Relaxed structures from a DFT study of these cases:
- Al in place of one Ti atom 0.4 Å below the Si/Ti-terminated TiSi(210) surface; axes b < c < a
- Al in place of one Ti atom 0.8 Å below the Si/Ti-terminated TiSi(210) surface; axes b < c < a
- Al in place of one Ti atom 3.1 Å below the Si/Ti-terminated TiSi(210) surface; axes b < c < a
- Al in place of one Ti atom 5.1 Å below the Si/Ti-terminated TiSi(210) surface; axes b < c < a

They can include metastable forms, forms that only their symmetry keeps from distorting, and reference structures, such as a clean host or a free molecule. Many lattices were held, and may come from another functional. Learned potentials proposed many of the starting structures, and made any amorphous part.

A slab (1 Al, 40 Si and 39 Ti atoms), relaxed in rev-vdW-DF2 with the first 24 atoms held:
80
Lattice="10.9641 0 0 -4.5495 8.8918 0 0 0 24" pbc="T T F"
Si 2.249 3.132 5.5
Si 7.063 4.437 5.5
Si -0.026 7.578 5.5
Si 4.788 8.883 5.5
Ti 0.701 1.08 5.642
Ti 4.493 4.382 5.642
Ti -1.574 5.526 5.642
Ti 2.218 8.828 5.642
Ti 3.853 1.25 6.136
Ti 8.75 2.393 6.136
Ti 1.578 5.696 6.136
Ti 6.475 6.839 6.136
Si 6.18 2.338 6.278
Si 0.03 3.644 6.278
Si 3.905 6.785 6.278
Si -2.245 8.089 6.278
Si -0.157 1.901 7.926
Si 4.657 3.206 7.926
Si -2.432 6.347 7.926
Si 2.382 7.652 7.926
Ti 2.087 3.151 8.068
Ti 6.984 4.295 8.068
Ti -0.188 7.597 8.068
Ti 4.709 8.741 8.068
Ti 1.442 0.029 8.571
Ti 6.354 1.152 8.573
Ti -0.831 4.475 8.58
Ti 4.076 5.597 8.577
Si 3.773 1.111 8.691
Si 8.593 2.408 8.702
Si 1.496 5.558 8.696
Si 6.316 6.852 8.701
Si 8.412 0.679 10.37
Si 2.262 1.972 10.353
Si 6.135 5.121 10.371
Si -0.01 6.424 10.365
Ti -0.312 1.924 10.501
Ti 4.581 3.068 10.494
Ti -2.588 6.364 10.498
Ti 2.315 7.513 10.49
Ti 7.755 3.243 10.982
Ti 1.687 4.381 10.97
Ti 5.473 7.684 10.979
Ti -0.591 8.834 10.957
Si 6.197 1.198 11.141
Si 3.923 5.638 11.149
Si -3.166 8.769 11.135
Si -0.882 4.329 11.151
Si -0.14 0.765 12.764
Si 3.751 3.874 12.769
Si -2.419 5.22 12.766
Si 1.48 8.333 12.752
Ti 2.181 1.826 12.923
Ti 8.239 0.724 12.967
Ti 5.961 5.163 12.971
Ti -0.088 6.283 12.956
Ti 5.345 2.005 13.439
Ti -0.731 3.157 13.449
Ti 3.052 6.447 13.443
Ti -3.019 7.609 13.436
Si 1.537 4.357 13.528
Si 5.349 7.604 13.546
Si -0.728 8.799 13.521
Si 7.637 3.163 13.558
Ti -0.185 0.628 15.281
Ti 3.604 3.926 15.28
Ti -2.47 5.124 15.28
Ti 1.342 8.371 15.265
Si 1.269 2.785 15.405
Si -0.93 7.165 15.413
Si 3.919 8.372 15.438
Si 6.196 3.926 15.455
Al 2.886 0.864 15.634
Ti 7.867 1.903 15.705
Ti 0.683 5.278 15.69
Ti 5.591 6.354 15.687
Si 5.236 1.858 16.121
Si -0.94 3.198 16.138
Si 2.981 6.287 16.111
Si -3.202 7.598 16.117

A slab (1 Al, 40 Si and 39 Ti atoms), relaxed in rev-vdW-DF2 with the first 24 atoms held:
80
Lattice="10.9641 0 0 -4.5495 8.8918 0 0 0 24" pbc="T T F"
Si 2.249 3.132 5.5
Si 7.063 4.437 5.5
Si -0.026 7.578 5.5
Si 4.788 8.883 5.5
Ti 0.701 1.08 5.642
Ti 4.493 4.382 5.642
Ti -1.574 5.526 5.642
Ti 2.218 8.828 5.642
Ti 3.853 1.25 6.136
Ti 8.75 2.393 6.136
Ti 1.578 5.696 6.136
Ti 6.475 6.839 6.136
Si 6.18 2.338 6.278
Si 0.03 3.644 6.278
Si 3.905 6.785 6.278
Si -2.245 8.089 6.278
Si -0.157 1.901 7.926
Si 4.657 3.206 7.926
Si -2.432 6.347 7.926
Si 2.382 7.652 7.926
Ti 2.087 3.151 8.068
Ti 6.984 4.295 8.068
Ti -0.188 7.597 8.068
Ti 4.709 8.741 8.068
Ti 1.443 0.029 8.576
Ti 6.354 1.153 8.578
Ti -0.83 4.477 8.577
Ti 4.08 5.6 8.579
Si 3.773 1.112 8.694
Si 8.595 2.408 8.702
Si 1.497 5.559 8.693
Si 6.317 6.853 8.703
Si 8.418 0.678 10.37
Si 2.268 1.977 10.359
Si 6.14 5.122 10.373
Si -0.004 6.427 10.364
Ti -0.306 1.925 10.501
Ti 4.587 3.067 10.494
Ti -2.581 6.368 10.494
Ti 2.322 7.509 10.498
Ti 7.764 3.246 10.982
Ti 1.697 4.388 10.961
Ti 5.48 7.683 10.989
Ti -0.583 8.839 10.974
Si 6.208 1.206 11.147
Si -0.876 4.331 11.14
Si -3.155 8.77 11.14
Si 3.934 5.641 11.158
Si -0.128 0.767 12.759
Si 3.754 3.887 12.784
Si -2.394 5.228 12.763
Si 1.493 8.333 12.752
Ti 2.208 1.81 12.932
Ti 8.255 0.727 12.97
Ti 5.984 5.164 12.977
Ti -0.071 6.288 12.951
Ti -0.713 3.158 13.436
Ti -2.983 7.62 13.447
Ti 5.372 2.009 13.453
Si 7.661 3.173 13.55
Si 1.527 4.383 13.503
Ti 3.077 6.454 13.471
Si -0.707 8.81 13.545
Si 5.386 7.599 13.558
Ti -0.16 0.649 15.268
Ti -2.399 5.109 15.272
Ti 1.373 8.368 15.256
Si 1.327 2.758 15.366
Al 3.713 3.982 15.384
Si 3.961 8.4 15.442
Si 6.296 3.947 15.487
Si -0.908 7.201 15.453
Ti 3.023 0.902 15.68
Ti 7.919 1.94 15.706
Ti 0.755 5.307 15.68
Ti 5.656 6.379 15.721
Si -0.867 3.213 16.122
Si -3.139 7.678 16.123
Si 5.357 1.82 16.165
Si 3.044 6.365 16.217

A slab (1 Al, 40 Si and 39 Ti atoms), relaxed in rev-vdW-DF2 with the first 24 atoms held:
80
Lattice="10.9641 0 0 -4.5495 8.8918 0 0 0 24" pbc="T T F"
Si 2.249 3.132 5.5
Si 7.063 4.437 5.5
Si -0.026 7.578 5.5
Si 4.788 8.883 5.5
Ti 0.701 1.08 5.642
Ti 4.493 4.382 5.642
Ti -1.574 5.526 5.642
Ti 2.218 8.828 5.642
Ti 3.853 1.25 6.136
Ti 8.75 2.393 6.136
Ti 1.578 5.696 6.136
Ti 6.475 6.839 6.136
Si 6.18 2.338 6.278
Si 0.03 3.644 6.278
Si 3.905 6.785 6.278
Si -2.245 8.089 6.278
Si -0.157 1.901 7.926
Si 4.657 3.206 7.926
Si -2.432 6.347 7.926
Si 2.382 7.652 7.926
Ti 2.087 3.151 8.068
Ti 6.984 4.295 8.068
Ti -0.188 7.597 8.068
Ti 4.709 8.741 8.068
Ti 1.44 0.031 8.579
Ti 6.354 1.15 8.568
Ti -0.836 4.47 8.582
Ti 4.078 5.597 8.577
Si 3.769 1.113 8.69
Si 8.593 2.399 8.706
Si 1.493 5.559 8.694
Si 6.318 6.854 8.705
Si 8.417 0.693 10.408
Si 2.271 1.98 10.367
Si 6.139 5.12 10.374
Si -0.018 6.42 10.365
Ti -0.301 1.925 10.482
Ti 4.581 3.071 10.491
Ti -2.589 6.37 10.502
Ti 2.304 7.501 10.467
Ti 7.753 3.237 10.998
Ti 1.689 4.392 10.972
Ti 5.486 7.692 10.987
Ti -0.583 8.835 10.961
Si 6.192 1.21 11.132
Si 3.922 5.653 11.148
Si -3.148 8.78 11.141
Si -0.883 4.319 11.152
Si -0.156 0.772 12.738
Si 1.46 8.316 12.721
Si 3.763 3.888 12.763
Si -2.412 5.236 12.767
Ti 2.198 1.83 12.961
Ti 5.978 5.178 12.974
Ti -0.09 6.267 12.96
Al 8.153 0.717 13.308
Ti 5.366 2.003 13.449
Ti 3.068 6.476 13.449
Ti -3.004 7.624 13.44
Ti -0.728 3.162 13.466
Si 1.552 4.358 13.541
Si -0.724 8.806 13.533
Si 7.633 3.214 13.593
Si 5.381 7.604 13.567
Ti 1.366 8.408 15.238
Ti -0.203 0.678 15.273
Ti 3.612 3.936 15.273
Ti -2.47 5.108 15.279
Si -0.941 7.2 15.428
Si 1.33 2.75 15.452
Si 6.191 3.958 15.49
Ti 2.97 0.853 15.677
Ti 0.688 5.293 15.684
Ti 5.614 6.394 15.706
Si 3.945 8.394 15.675
Ti 7.884 1.963 15.766
Si 5.262 1.867 16.125
Si -0.908 3.224 16.134
Si 2.978 6.294 16.119
Si -3.184 7.675 16.102

A slab (1 Al, 40 Si and 39 Ti atoms), relaxed in rev-vdW-DF2 with the first 24 atoms held:
80
Lattice="10.9641 0 0 -4.5495 8.8918 0 0 0 24" pbc="T T F"
Si 2.249 3.132 5.5
Si 7.063 4.437 5.5
Si -0.026 7.578 5.5
Si 4.788 8.883 5.5
Ti 0.701 1.08 5.642
Ti 4.493 4.382 5.642
Ti -1.574 5.526 5.642
Ti 2.218 8.828 5.642
Ti 3.853 1.25 6.136
Ti 8.75 2.393 6.136
Ti 1.578 5.696 6.136
Ti 6.475 6.839 6.136
Si 6.18 2.338 6.278
Si 0.03 3.644 6.278
Si 3.905 6.785 6.278
Si -2.245 8.089 6.278
Si -0.157 1.901 7.926
Si 4.657 3.206 7.926
Si -2.432 6.347 7.926
Si 2.382 7.652 7.926
Ti 2.087 3.151 8.068
Ti 6.984 4.295 8.068
Ti -0.188 7.597 8.068
Ti 4.709 8.741 8.068
Ti 1.451 0.03 8.579
Ti 6.353 1.156 8.576
Ti -0.836 4.476 8.574
Ti 4.062 5.588 8.56
Si 3.775 1.116 8.698
Si 8.592 2.416 8.689
Si 1.487 5.558 8.696
Si 6.32 6.847 8.691
Si 8.359 0.721 10.347
Si 2.26 1.976 10.366
Si 6.127 5.102 10.356
Si -0.021 6.422 10.367
Ti -0.323 1.907 10.502
Ti 4.571 3.073 10.493
Ti -2.605 6.377 10.493
Ti 2.303 7.51 10.492
Al 5.387 7.755 10.924
Ti 7.734 3.239 10.965
Ti 1.665 4.378 10.976
Ti -0.586 8.836 10.971
Si 6.174 1.202 11.149
Si -0.901 4.322 11.139
Si 3.907 5.632 11.145
Si -3.161 8.788 11.156
Si -0.136 0.809 12.785
Si 3.739 3.879 12.763
Si -2.424 5.224 12.757
Si 1.481 8.321 12.762
Ti 5.95 5.172 12.948
Ti 8.245 0.715 12.951
Ti 2.197 1.819 12.971
Ti -0.086 6.264 12.959
Ti 5.331 2.002 13.439
Ti -0.745 3.171 13.446
Si 7.626 3.158 13.535
Si 1.538 4.343 13.548
Ti 3.061 6.44 13.456
Ti -3 7.6 13.455
Si -0.726 8.79 13.542
Si 5.349 7.624 13.559
Ti -0.205 0.644 15.281
Ti 3.606 3.925 15.269
Ti -2.476 5.088 15.264
Ti 1.331 8.364 15.269
Si 6.188 3.925 15.431
Si -0.956 7.177 15.446
Si 1.32 2.739 15.46
Si 3.911 8.373 15.453
Ti 2.951 0.829 15.68
Ti 7.881 1.915 15.679
Ti 0.68 5.279 15.698
Ti 5.604 6.356 15.695
Si 5.252 1.841 16.106
Si -0.923 3.196 16.114
Si 2.977 6.285 16.123
Si -3.2 7.64 16.115
